Relaxed structures from a DFT study of F on C's site at the Si core of the basal 30° Shockley partial in SiC (P63mc)

They can include metastable forms and reference structures, such as a clean host or a free molecule. Learned potentials proposed many of the starting structures, and made any amorphous part.

The defect in the dipole's cell (C447FSi448, charge -1), relaxed in r2SCAN:
896
Lattice="19.1785 -20.1684 -0.681 18.2296 20.1684 0.7312 0 0 12.3107" pbc="T T T"
C 20.726 -0.309 0.029
Si 11.867 0.265 0.047
Si 17.15 0.311 0.04
Si 20.827 -2.198 0.144
C 15.4 -0.33 0.092
Si 27.676 0.534 0.118
C 17.263 -17.958 0.185
Si 20.83 -17.331 0.186
C 20.886 -15.441 0.246
C 20.901 -5.351 0.246
Si 19.109 -4.728 0.234
C 19.061 -2.832 0.166
C 24.448 -2.799 0.193
Si 15.495 -2.218 0.198
Si 26.221 -2.14 0.2
C 15.551 -15.431 0.294
Si 19.114 -14.81 0.261
C 19.144 -12.912 0.299
C 24.503 -12.929 0.314
Si 15.589 -12.288 0.338
Si 20.927 -12.293 0.296
C 15.594 -10.401 0.333
C 20.934 -10.398 0.305
Si 17.371 -9.771 0.307
Si 22.714 -9.766 0.323
C 17.363 -7.877 0.288
C 22.708 -7.861 0.316
Si 15.584 -7.259 0.304
Si 20.92 -7.244 0.285
C 15.564 -5.373 0.276
C 26.28 -5.313 0.347
Si 13.783 -4.754 0.316
Si 24.474 -4.699 0.276
C 13.745 -2.861 0.279
Si 10.248 -2.316 0.337
C 13.809 -12.899 0.382
C 10.257 -10.385 0.438
C 26.288 -10.41 0.379
Si 12.038 -9.77 0.386
Si 28.07 -9.783 0.442
C 12.033 -7.888 0.363
Si 10.252 -7.281 0.423
Si 26.283 -7.229 0.382
C 10.248 -5.41 0.424
C 28.066 -7.869 0.461
Si 8.477 -4.781 0.496
Si 29.913 -4.79 0.47
C 8.484 -2.904 0.532
C 29.969 -2.927 0.491
C 31.689 -5.387 0.568
Si 4.992 -2.218 0.643
Si 31.775 -2.23 0.633
Si 8.662 0.249 0.587
C 3.213 -2.844 0.655
C 5.067 -0.327 0.74
Si 30.265 0.366 0.661
C 31.924 -0.325 0.77
Si 3.317 0.316 0.765
Si 35.409 0.326 0.822
C 3.42 2.202 0.864
Si 7.046 2.785 0.929
C 8.846 2.114 0.983
Si 33.74 2.851 0.96
C 7.089 4.683 0.991
Si 5.301 5.334 0.96
Si 7.111 7.852 1.038
C 30.189 2.197 1.066
Si 10.698 5.29 1.118
Si 32.023 5.378 1.089
C 10.692 7.206 1.12
Si 28.478 2.985 1.189
C 28.495 4.834 1.188
C 26.711 7.304 1.249
Si 12.474 7.844 1.202
Si 28.492 7.91 1.189
C 12.467 9.745 1.208
Si 24.925 10.405 1.235
C 24.926 12.285 1.226
Si 12.483 12.895 1.23
C 12.499 4.68 1.257
C 23.182 4.757 1.34
Si 16.079 5.346 1.33
Si 26.712 5.427 1.266
C 16.054 7.242 1.283
C 21.384 7.266 1.317
Si 17.829 7.874 1.306
Si 23.154 7.901 1.294
C 17.818 9.763 1.291
C 23.148 9.78 1.271
Si 14.253 10.378 1.254
Si 19.596 10.4 1.293
C 14.26 12.275 1.269
C 19.602 12.292 1.296
Si 17.826 12.914 1.3
Si 23.156 12.912 1.27
C 17.848 14.803 1.328
C 23.17 14.794 1.297
Si 16.078 15.436 1.321
Si 21.406 15.434 1.33
C 14.343 2.188 1.425
C 19.71 2.216 1.441
C 25 2.261 1.352
Si 12.524 2.783 1.353
Si 17.921 2.836 1.435
Si 23.226 2.87 1.396
C 17.868 4.725 1.365
Si 21.405 5.375 1.354
C 16.122 17.332 1.379
Si 17.915 17.967 1.401
Si 19.815 0.322 1.549
Si 25.116 0.369 1.505
C 17.989 19.858 1.482
C 18.067 -0.321 1.583
C 23.378 -0.292 1.559
Si 14.454 0.298 1.604
C 19.924 -17.958 1.71
Si 18.158 -17.328 1.732
C 16.399 -2.845 1.737
C 21.743 -2.819 1.704
Si 18.156 -2.209 1.693
Si 23.516 -2.177 1.701
C 12.665 -0.352 1.696
C 18.214 -15.437 1.794
Si 16.446 -14.806 1.832
Si 21.79 -14.82 1.795
C 21.821 -12.917 1.832
Si 18.255 -12.29 1.843
C 18.262 -10.399 1.845
Si 20.04 -9.768 1.841
C 20.032 -7.87 1.826
Si 18.249 -7.252 1.82
C 18.229 -5.363 1.785
C 23.587 -5.333 1.819
Si 16.444 -4.738 1.797
Si 21.786 -4.716 1.779
C 27.213 -2.738 1.81
Si 12.83 -2.233 1.81
C 16.475 -12.91 1.868
Si 12.929 -12.268 1.93
Si 23.607 -12.299 1.851
C 12.929 -10.39 1.917
C 23.61 -10.398 1.867
Si 14.705 -9.768 1.875
Si 25.393 -9.768 1.909
C 14.695 -7.877 1.852
C 25.388 -7.854 1.913
Si 12.914 -7.263 1.889
Si 23.598 -7.233 1.859
C 12.895 -5.376 1.871
Si 11.113 -4.755 1.946
Si 27.176 -4.698 1.893
F 29.67 -0.863 1.888
Si 9.364 -9.768 1.985
C 9.361 -7.894 1.967
Si 7.588 -7.272 2.026
Si 28.965 -7.248 2.017
C 7.596 -5.397 2.045
C 28.978 -5.331 2.019
C 11.068 -2.83 1.951
Si 29.061 -2.492 2.007
Si 5.835 -4.747 2.102
Si 32.575 -4.734 2.137
Si 7.661 -2.256 2.114
C 5.872 -2.855 2.157
C 32.611 -2.83 2.198
Si 2.34 -2.204 2.204
Si 34.417 -2.197 2.243
C 7.822 -0.367 2.191
C 2.409 -0.312 2.281
C 34.483 -0.304 2.349
Si 0.654 0.324 2.303
Si 6.018 0.29 2.269
Si 32.719 0.342 2.377
C 6.122 2.175 2.436
Si 4.337 2.818 2.42
C 32.829 2.224 2.494
C 4.394 4.712 2.483
Si 27.782 0.622 2.638
Si 9.778 2.724 2.614
Si 31.085 2.868 2.602
C 9.792 4.642 2.622
C 31.121 4.756 2.631
Si 7.998 5.303 2.555
C 8.01 7.217 2.583
Si 9.793 7.84 2.649
Si 29.372 5.433 2.718
C 29.379 7.308 2.722
C 9.788 9.747 2.672
Si 11.57 10.38 2.737
C 27.593 2.453 2.752
C 25.815 4.817 2.825
Si 13.396 5.324 2.799
C 13.378 7.225 2.758
C 24.039 7.293 2.834
Si 15.156 7.86 2.81
Si 25.816 7.914 2.791
C 15.145 9.753 2.803
C 20.485 9.772 2.832
C 25.814 9.786 2.767
Si 16.926 10.392 2.826
Si 22.261 10.406 2.814
C 11.57 12.288 2.757
C 16.93 12.289 2.835
C 22.265 12.293 2.812
Si 15.152 12.91 2.818
Si 20.493 12.917 2.836
C 15.172 14.804 2.844
C 11.608 2.134 2.894
Si 25.833 2.949 2.86
C 15.193 4.711 2.869
C 20.528 4.737 2.905
Si 18.746 5.36 2.897
Si 24.047 5.411 2.863
C 18.722 7.254 2.854
Si 20.494 7.886 2.852
C 20.512 14.802 2.863
Si 18.744 15.437 2.876
C 18.787 17.33 2.93
C 17.041 2.205 2.983
C 22.358 2.232 2.952
Si 15.241 2.822 2.953
Si 20.578 2.849 2.967
C 15.408 -0.334 3.136
C 20.71 -0.31 3.106
C 26.105 -0.225 3.059
Si 17.154 0.31 3.096
Si 22.457 0.339 3.069
C 19.057 -2.832 3.245
Si 20.822 -2.198 3.221
C 17.258 -17.953 3.259
Si 20.832 -17.331 3.261
C 20.887 -15.441 3.323
Si 19.114 -14.809 3.338
C 20.9 -5.352 3.324
Si 19.108 -4.728 3.312
C 13.746 -2.865 3.336
C 24.47 -2.78 3.267
Si 15.495 -2.222 3.263
Si 26.26 -2.106 3.303
Si 11.792 0.255 3.296
C 15.549 -15.428 3.369
C 19.144 -12.911 3.376
C 24.501 -12.926 3.392
Si 15.589 -12.286 3.414
Si 20.927 -12.292 3.373
C 15.594 -10.399 3.408
C 20.934 -10.397 3.382
Si 17.371 -9.771 3.384
Si 22.714 -9.766 3.4
C 12.033 -7.887 3.44
C 17.364 -7.876 3.364
C 22.707 -7.863 3.393
Si 15.584 -7.259 3.381
Si 20.919 -7.245 3.363
C 15.565 -5.373 3.351
C 26.284 -5.309 3.43
Si 13.784 -4.756 3.388
Si 24.482 -4.688 3.355
C 13.808 -12.895 3.459
C 10.256 -10.38 3.517
C 26.288 -10.409 3.457
Si 12.038 -9.768 3.462
Si 28.07 -9.78 3.52
C 28.067 -7.864 3.541
Si 10.252 -7.282 3.491
Si 26.284 -7.224 3.462
C 10.247 -5.412 3.495
Si 8.474 -4.787 3.585
Si 29.889 -4.728 3.614
C 8.473 -2.915 3.643
C 29.893 -2.804 3.644
Si 10.228 -2.314 3.598
C 31.665 -5.356 3.654
C 3.214 -2.843 3.726
Si 4.994 -2.218 3.712
Si 31.702 -2.165 3.731
C 5.076 -0.326 3.783
Si 3.321 0.316 3.823
Si 8.591 0.263 3.836
C 31.692 -0.258 3.863
Si 35.401 0.331 3.893
C 3.423 2.202 3.938
Si 7.032 2.801 4.016
Si 33.733 2.855 4.038
Si 5.298 5.339 4.038
Si 29.892 0.505 4.068
C 8.811 2.137 4.08
C 7.082 4.694 4.07
Si 7.111 7.853 4.116
C 10.218 -0.505 4.159
C 30.177 2.335 4.163
Si 10.699 5.291 4.193
Si 32.021 5.383 4.165
C 10.693 7.206 4.197
Si 28.453 3.012 4.274
C 12.505 4.685 4.329
C 28.475 4.86 4.279
Si 26.701 5.444 4.344
C 26.704 7.316 4.328
Si 12.474 7.845 4.28
Si 28.488 7.917 4.269
C 12.466 9.747 4.287
Si 14.249 10.384 4.332
Si 24.926 10.407 4.313
C 14.251 12.287 4.347
C 24.927 12.287 4.304
Si 12.47 12.912 4.311
Si 23.156 12.913 4.346
C 24.992 2.271 4.422
Si 12.537 2.793 4.425
C 17.866 4.724 4.443
C 23.178 4.761 4.418
Si 16.078 5.345 4.408
Si 21.403 5.377 4.433
C 16.054 7.242 4.362
C 21.383 7.268 4.395
Si 17.829 7.875 4.384
Si 23.152 7.904 4.373
C 17.818 9.764 4.369
C 23.148 9.782 4.35
Si 19.596 10.4 4.371
C 19.601 12.293 4.374
Si 17.825 12.916 4.379
C 17.846 14.804 4.405
C 23.17 14.795 4.37
Si 16.075 15.44 4.398
Si 21.406 15.435 4.405
Si 25.114 0.379 4.542
C 14.36 2.19 4.497
C 19.707 2.216 4.52
Si 17.918 2.835 4.514
Si 23.221 2.873 4.47
C 16.118 17.334 4.453
Si 17.911 17.968 4.477
C 23.368 -0.287 4.611
Si 19.803 0.321 4.627
C 17.983 19.86 4.558
C 18.048 -0.32 4.664
Si 14.54 0.297 4.667
C 19.926 -17.958 4.785
Si 18.158 -17.327 4.807
C 16.388 -2.841 4.816
C 21.742 -2.819 4.776
Si 18.148 -2.209 4.771
Si 23.513 -2.172 4.771
C 12.85 -0.367 4.753
C 18.214 -15.437 4.871
Si 16.445 -14.806 4.909
Si 21.787 -14.815 4.873
C 16.473 -12.909 4.946
C 21.82 -12.914 4.91
Si 18.255 -12.29 4.92
Si 23.606 -12.298 4.93
C 18.261 -10.398 4.922
C 23.611 -10.398 4.945
Si 20.04 -9.769 4.918
C 14.707 -7.889 4.93
C 20.031 -7.87 4.904
Si 18.247 -7.252 4.898
Si 23.598 -7.233 4.934
C 12.929 -5.415 4.949
C 18.225 -5.362 4.862
C 23.586 -5.334 4.892
Si 16.439 -4.736 4.876
Si 21.787 -4.716 4.854
C 27.191 -2.734 4.904
Si 12.875 -2.26 4.884
Si 12.929 -12.265 5.01
C 12.93 -10.387 4.995
Si 14.71 -9.773 4.953
Si 25.393 -9.767 4.987
C 9.364 -7.885 5.047
C 25.388 -7.852 4.991
Si 12.931 -7.283 4.967
Si 11.154 -4.835 5.021
Si 27.185 -4.665 4.979
C 11.168 -3.006 5.021
Si 9.366 -9.764 5.065
Si 7.587 -7.273 5.105
Si 28.963 -7.239 5.099
C 7.588 -5.402 5.126
C 28.968 -5.332 5.112
Si 5.825 -4.753 5.18
Si 32.575 -4.718 5.211
C 5.84 -2.868 5.236
Si 7.599 -2.248 5.195
Si 28.999 -2.134 5.206
C 32.607 -2.815 5.257
Si 2.347 -2.204 5.28
Si 34.411 -2.191 5.31
C 7.611 -0.357 5.29
C 2.426 -0.312 5.356
C 34.47 -0.297 5.399
Si 0.661 0.324 5.375
Si 5.923 0.305 5.359
Si 32.701 0.352 5.427
C 6.098 2.188 5.516
Si 4.327 2.83 5.5
C 29.125 -0.258 5.584
C 32.826 2.233 5.568
C 4.388 4.72 5.561
Si 8 5.304 5.632
Si 9.796 2.737 5.682
Si 31.09 2.903 5.676
C 9.798 4.649 5.698
C 31.126 4.781 5.72
C 8.01 7.217 5.661
Si 9.793 7.84 5.726
C 9.788 9.748 5.749
C 27.581 2.39 5.812
Si 29.373 5.446 5.797
C 13.376 7.224 5.836
C 29.379 7.317 5.801
C 25.814 9.789 5.847
Si 11.569 10.384 5.815
C 11.567 12.293 5.836
C 10.243 -0.514 5.898
Si 25.829 2.943 5.932
C 25.816 4.811 5.902
Si 13.394 5.321 5.88
Si 24.047 5.408 5.942
C 18.723 7.255 5.931
C 24.04 7.292 5.911
Si 15.155 7.861 5.887
Si 20.494 7.887 5.931
Si 25.816 7.916 5.872
C 15.144 9.755 5.879
C 20.486 9.772 5.91
Si 16.925 10.393 5.903
Si 22.262 10.407 5.893
C 16.928 12.291 5.912
C 22.266 12.295 5.89
Si 15.149 12.915 5.896
Si 20.493 12.918 5.913
C 15.17 14.809 5.921
C 20.513 14.804 5.94
C 11.639 2.153 5.954
C 22.361 2.232 6.03
Si 15.237 2.82 6.034
Si 20.58 2.848 6.045
C 15.192 4.71 5.95
C 20.529 4.737 5.983
Si 18.747 5.36 5.975
Si 18.745 15.439 5.952
C 18.789 17.331 6.005
C 25.936 -0.283 6.089
Si 22.462 0.338 6.138
C 17.039 2.205 6.065
C 15.401 -0.33 6.248
C 20.714 -0.311 6.181
Si 11.868 0.265 6.203
Si 17.151 0.311 6.195
Si 27.564 0.572 6.191
C 17.259 -17.955 6.334
Si 20.83 -17.331 6.339
C 19.058 -2.833 6.32
C 24.431 -2.802 6.349
Si 20.823 -2.199 6.297
C 15.55 -15.429 6.447
C 20.886 -15.44 6.4
Si 19.114 -14.81 6.415
C 17.364 -7.876 6.444
Si 20.919 -7.245 6.44
C 15.565 -5.373 6.432
C 20.9 -5.352 6.4
Si 19.108 -4.728 6.389
Si 24.472 -4.699 6.434
C 13.745 -2.861 6.434
Si 15.495 -2.219 6.354
Si 26.202 -2.137 6.364
C 13.81 -12.891 6.541
C 19.144 -12.911 6.454
C 24.503 -12.929 6.47
Si 15.59 -12.284 6.494
Si 20.927 -12.292 6.451
C 15.595 -10.398 6.489
C 20.933 -10.397 6.46
C 26.288 -10.409 6.535
Si 12.038 -9.769 6.543
Si 17.371 -9.77 6.463
Si 22.714 -9.765 6.478
C 12.033 -7.888 6.518
C 22.707 -7.861 6.47
Si 15.584 -7.259 6.459
Si 26.283 -7.22 6.54
C 26.279 -5.305 6.508
Si 13.783 -4.754 6.471
Si 10.248 -2.315 6.492
C 10.257 -10.383 6.596
Si 28.07 -9.778 6.597
C 28.065 -7.864 6.618
Si 10.253 -7.281 6.579
C 10.249 -5.41 6.58
C 31.669 -5.353 6.728
Si 8.477 -4.781 6.651
Si 29.893 -4.704 6.677
C 8.485 -2.904 6.688
C 29.93 -2.805 6.722
Si 8.662 0.249 6.743
C 3.214 -2.844 6.808
Si 4.993 -2.218 6.797
Si 31.743 -2.186 6.815
C 5.068 -0.327 6.894
Si 3.318 0.316 6.918
C 31.863 -0.296 6.97
Si 35.396 0.33 6.962
C 3.42 2.203 7.017
Si 30.139 0.355 7.08
C 8.846 2.114 7.139
Si 7.046 2.785 7.085
Si 33.735 2.852 7.111
C 7.089 4.683 7.146
Si 5.301 5.334 7.116
C 30.194 2.252 7.203
Si 32.024 5.389 7.248
Si 7.111 7.853 7.194
Si 28.479 2.984 7.333
C 28.487 4.838 7.345
Si 10.698 5.29 7.274
C 10.692 7.206 7.275
Si 28.49 7.913 7.35
C 12.499 4.68 7.412
Si 26.71 5.429 7.42
C 16.055 7.243 7.438
C 26.708 7.306 7.404
Si 12.473 7.846 7.357
C 12.466 9.748 7.363
C 17.818 9.764 7.446
C 23.149 9.78 7.428
Si 14.249 10.386 7.41
Si 19.596 10.401 7.449
Si 24.925 10.405 7.393
C 14.251 12.287 7.425
C 24.926 12.285 7.383
Si 12.472 12.918 7.388
Si 23.156 12.913 7.426
C 24.998 2.256 7.503
Si 12.524 2.783 7.509
C 17.868 4.725 7.521
C 23.182 4.756 7.497
Si 16.079 5.347 7.486
Si 21.405 5.374 7.511
C 21.384 7.266 7.473
Si 17.829 7.875 7.462
Si 23.154 7.901 7.452
C 19.6 12.293 7.451
Si 17.825 12.917 7.456
C 17.846 14.806 7.481
C 23.17 14.794 7.453
Si 16.075 15.441 7.473
Si 21.406 15.434 7.484
C 16.117 17.338 7.523
Si 17.911 17.969 7.55
Si 25.073 0.357 7.633
C 14.343 2.188 7.58
C 19.711 2.216 7.599
Si 17.921 2.836 7.592
Si 23.225 2.869 7.551
C 17.981 19.861 7.626
C 18.068 -0.321 7.741
C 23.346 -0.298 7.709
Si 19.816 0.321 7.707
Si 18.156 -2.21 7.849
Si 14.455 0.297 7.76
C 19.925 -17.958 7.862
Si 18.16 -17.328 7.882
C 18.215 -15.438 7.948
Si 21.789 -14.82 7.95
C 18.229 -5.363 7.94
Si 21.783 -4.719 7.934
C 16.399 -2.845 7.893
C 21.733 -2.823 7.859
Si 23.502 -2.182 7.855
C 12.666 -0.352 7.851
Si 16.447 -14.806 7.985
C 16.475 -12.91 8.023
C 21.821 -12.917 7.988
Si 18.255 -12.29 7.998
Si 23.606 -12.299 8.006
C 18.262 -10.399 8
C 23.61 -10.398 8.022
Si 14.704 -9.77 8.031
Si 20.04 -9.769 7.996
C 14.695 -7.878 8.008
C 20.032 -7.87 7.982
Si 12.914 -7.263 8.045
Si 18.249 -7.252 7.976
Si 23.597 -7.234 8.013
C 12.895 -5.377 8.027
C 23.583 -5.337 7.974
Si 16.444 -4.738 7.953
C 27.203 -2.726 7.97
Si 12.83 -2.233 7.965
Si 12.927 -12.272 8.089
C 12.928 -10.393 8.074
Si 9.364 -9.769 8.142
Si 25.392 -9.768 8.064
C 9.361 -7.894 8.124
C 25.386 -7.854 8.067
Si 11.114 -4.755 8.102
Si 27.189 -4.662 8.05
C 11.068 -2.83 8.107
Si 7.588 -7.272 8.182
Si 28.964 -7.237 8.171
C 7.595 -5.397 8.201
C 28.972 -5.328 8.181
Si 5.835 -4.747 8.257
Si 32.581 -4.729 8.289
C 5.872 -2.855 8.312
C 32.627 -2.832 8.346
Si 7.661 -2.256 8.269
Si 29.047 -2.161 8.269
C 7.822 -0.366 8.346
Si 2.341 -2.204 8.356
Si 34.427 -2.198 8.394
C 2.41 -0.312 8.431
Si 0.656 0.324 8.45
Si 6.018 0.29 8.424
C 34.514 -0.306 8.496
Si 32.762 0.336 8.528
Si 27.632 0.557 8.537
C 29.267 -0.3 8.605
C 6.122 2.175 8.591
C 32.841 2.222 8.648
Si 4.337 2.818 8.575
C 4.393 4.712 8.638
Si 31.092 2.869 8.737
Si 7.998 5.303 8.71
C 8.01 7.217 8.738
Si 9.778 2.724 8.769
C 9.792 4.642 8.777
C 31.126 4.756 8.791
Si 9.793 7.84 8.803
C 9.788 9.746 8.825
C 27.619 2.371 8.901
Si 29.372 5.416 8.877
C 13.378 7.226 8.912
C 29.378 7.297 8.88
Si 25.819 7.908 8.949
C 25.815 9.782 8.925
Si 11.569 10.383 8.891
C 11.568 12.292 8.911
C 11.608 2.134 9.05
Si 25.854 2.923 9.012
C 15.194 4.711 9.025
C 25.828 4.795 8.978
Si 13.396 5.324 8.954
Si 24.056 5.399 9.019
C 18.723 7.254 9.009
C 24.044 7.285 8.989
Si 15.156 7.861 8.964
Si 20.495 7.885 9.008
C 15.145 9.755 8.956
C 20.486 9.771 8.987
Si 16.926 10.392 8.981
Si 22.262 10.405 8.97
C 16.931 12.289 8.989
C 22.265 12.293 8.967
Si 15.152 12.912 8.973
Si 20.493 12.917 8.991
C 15.176 14.804 8.998
C 20.513 14.802 9.017
Si 18.745 15.438 9.029
C 17.041 2.205 9.139
C 22.364 2.231 9.111
Si 15.241 2.821 9.109
Si 20.582 2.848 9.124
C 20.53 4.736 9.062
Si 18.748 5.359 9.053
C 18.787 17.33 9.079
C 26.063 -0.249 9.189
Si 22.463 0.337 9.232
C 15.409 -0.334 9.293
C 20.715 -0.311 9.269
Si 17.156 0.31 9.254
C 17.268 -17.956 9.413
Si 20.831 -17.333 9.415
C 19.057 -2.833 9.402
C 24.451 -2.791 9.423
Si 15.496 -2.222 9.419
Si 20.821 -2.199 9.379
Si 26.236 -2.123 9.438
C 15.554 -15.43 9.524
C 20.886 -15.442 9.478
Si 19.113 -14.811 9.493
C 19.144 -12.912 9.532
C 24.5 -12.927 9.547
Si 20.927 -12.293 9.528
C 20.933 -10.398 9.537
Si 17.371 -9.772 9.54
C 17.363 -7.877 9.52
C 22.706 -7.864 9.549
Si 15.584 -7.26 9.537
Si 20.919 -7.245 9.519
C 15.565 -5.374 9.506
C 20.899 -5.353 9.481
Si 13.785 -4.756 9.544
Si 19.107 -4.728 9.469
Si 24.479 -4.694 9.509
C 13.746 -2.865 9.491
Si 11.792 0.255 9.451
C 13.809 -12.903 9.618
Si 15.589 -12.289 9.57
C 15.594 -10.402 9.564
C 26.287 -10.411 9.612
Si 12.037 -9.771 9.618
Si 22.714 -9.767 9.556
C 12.033 -7.889 9.595
Si 10.252 -7.283 9.647
Si 26.284 -7.223 9.613
C 26.282 -5.309 9.58
C 10.256 -10.386 9.673
Si 28.069 -9.784 9.671
C 28.063 -7.874 9.688
C 10.247 -5.413 9.65
Si 8.474 -4.787 9.74
Si 29.895 -4.721 9.747
C 31.673 -5.364 9.805
C 8.473 -2.915 9.798
C 29.938 -2.823 9.803
Si 10.228 -2.314 9.753
C 3.213 -2.843 9.88
Si 4.993 -2.218 9.867
Si 31.753 -2.195 9.892
C 5.075 -0.326 9.938
Si 3.319 0.315 9.977
Si 8.59 0.263 9.991
Si 35.43 0.327 10.042
C 31.866 -0.303 10.056
Si 30.116 0.354 10.122
C 3.422 2.202 10.092
C 8.811 2.137 10.235
Si 7.032 2.801 10.171
Si 33.745 2.854 10.188
C 7.081 4.693 10.225
Si 5.297 5.338 10.194
C 10.217 -0.505 10.314
C 30.204 2.235 10.277
Si 10.699 5.291 10.348
Si 32.025 5.373 10.321
Si 7.11 7.851 10.271
Si 28.48 2.919 10.426
C 28.485 4.796 10.431
C 10.692 7.206 10.351
Si 12.474 7.844 10.434
Si 28.491 7.909 10.425
C 12.466 9.745 10.44
C 12.505 4.685 10.484
Si 26.716 5.415 10.499
C 16.054 7.241 10.516
C 26.712 7.296 10.482
Si 17.829 7.873 10.539
Si 23.156 7.898 10.529
C 17.819 9.762 10.523
C 23.149 9.778 10.505
Si 14.25 10.382 10.487
Si 19.597 10.399 10.526
Si 24.926 10.404 10.469
C 14.254 12.283 10.502
C 19.602 12.292 10.529
C 24.927 12.285 10.459
Si 12.473 12.91 10.464
Si 17.828 12.914 10.533
Si 23.156 12.913 10.501
C 23.17 14.794 10.526
C 25.011 2.264 10.582
Si 12.537 2.793 10.58
Si 23.234 2.868 10.628
C 17.867 4.723 10.599
C 23.186 4.754 10.574
Si 16.078 5.345 10.563
Si 21.408 5.373 10.588
C 21.386 7.265 10.55
C 17.852 14.802 10.559
Si 16.083 15.435 10.551
Si 21.405 15.434 10.559
C 16.132 17.329 10.603
Si 17.921 17.966 10.63
Si 25.154 0.378 10.71
C 14.359 2.19 10.652
C 19.709 2.215 10.677
Si 17.919 2.834 10.67
C 18.003 19.858 10.709
C 18.051 -0.32 10.822
C 23.399 -0.288 10.78
Si 14.539 0.297 10.822
Si 19.808 0.321 10.787
C 19.928 -17.96 10.942
C 21.744 -2.818 10.935
Si 18.149 -2.208 10.928
Si 23.516 -2.175 10.928
C 12.849 -0.367 10.908
Si 18.16 -17.33 10.964
C 18.216 -15.439 11.027
Si 21.786 -14.816 11.028
C 18.225 -5.362 11.019
C 23.586 -5.337 11.049
Si 16.439 -4.736 11.031
Si 21.787 -4.716 11.011
C 16.389 -2.841 10.972
C 27.198 -2.744 11.048
Si 12.875 -2.26 11.039
Si 16.447 -14.809 11.065
C 16.475 -12.911 11.102
C 21.819 -12.915 11.066
Si 18.255 -12.291 11.076
Si 23.606 -12.299 11.085
C 18.261 -10.399 11.078
C 23.61 -10.398 11.101
Si 14.709 -9.776 11.108
Si 20.039 -9.769 11.074
Si 25.393 -9.769 11.141
C 14.706 -7.891 11.085
C 20.031 -7.871 11.06
C 25.388 -7.855 11.144
Si 12.931 -7.283 11.122
Si 18.247 -7.252 11.053
Si 23.598 -7.235 11.09
C 12.929 -5.416 11.104
Si 27.187 -4.678 11.123
Si 12.929 -12.272 11.164
C 12.929 -10.392 11.15
Si 9.366 -9.766 11.219
C 9.363 -7.887 11.202
Si 28.961 -7.258 11.24
C 28.966 -5.364 11.241
Si 11.154 -4.835 11.176
C 11.168 -3.006 11.176
Si 7.586 -7.273 11.26
C 7.588 -5.402 11.281
Si 5.825 -4.753 11.335
Si 29.026 -2.187 11.32
Si 32.591 -4.745 11.36
C 5.839 -2.868 11.391
C 32.648 -2.849 11.413
Si 2.348 -2.205 11.437
Si 7.598 -2.248 11.35
C 7.61 -0.357 11.445
Si 34.442 -2.203 11.467
C 2.429 -0.313 11.513
Si 0.665 0.322 11.534
Si 5.921 0.305 11.515
C 29.173 -0.295 11.619
C 34.541 -0.311 11.563
Si 32.805 0.336 11.575
C 6.097 2.188 11.672
C 32.851 2.219 11.723
Si 4.326 2.829 11.655
C 4.387 4.719 11.716
Si 9.796 2.737 11.837
Si 31.101 2.853 11.803
Si 8 5.303 11.787
C 8.009 7.216 11.816
C 9.798 4.649 11.853
C 31.127 4.742 11.873
Si 29.375 5.419 11.944
Si 9.793 7.839 11.881
C 9.787 9.746 11.903
C 27.606 2.341 11.998
Si 13.394 5.32 12.034
C 13.376 7.223 11.991
C 29.382 7.298 11.952
Si 15.155 7.859 12.042
Si 25.821 7.908 12.024
C 15.146 9.751 12.033
C 25.816 9.783 12.001
Si 11.571 10.378 11.968
Si 22.262 10.406 12.047
C 11.57 12.283 11.988
C 22.266 12.294 12.044
C 10.242 -0.514 12.053
C 11.638 2.153 12.109
Si 25.85 2.923 12.096
C 15.192 4.71 12.105
C 20.531 4.736 12.138
C 25.829 4.794 12.059
Si 18.748 5.359 12.129
Si 24.056 5.399 12.097
C 18.723 7.254 12.086
C 24.045 7.285 12.067
Si 20.495 7.885 12.085
C 20.486 9.771 12.065
Si 16.927 10.39 12.058
C 16.933 12.285 12.067
Si 15.157 12.906 12.05
Si 20.494 12.917 12.069
C 15.184 14.796 12.075
C 20.514 14.803 12.096
Si 18.746 15.437 12.108
C 17.038 2.205 12.22
C 22.367 2.231 12.185
Si 15.237 2.82 12.189
Si 20.583 2.847 12.2
C 18.791 17.331 12.163
C 26.02 -0.271 12.291
Si 22.48 0.338 12.299
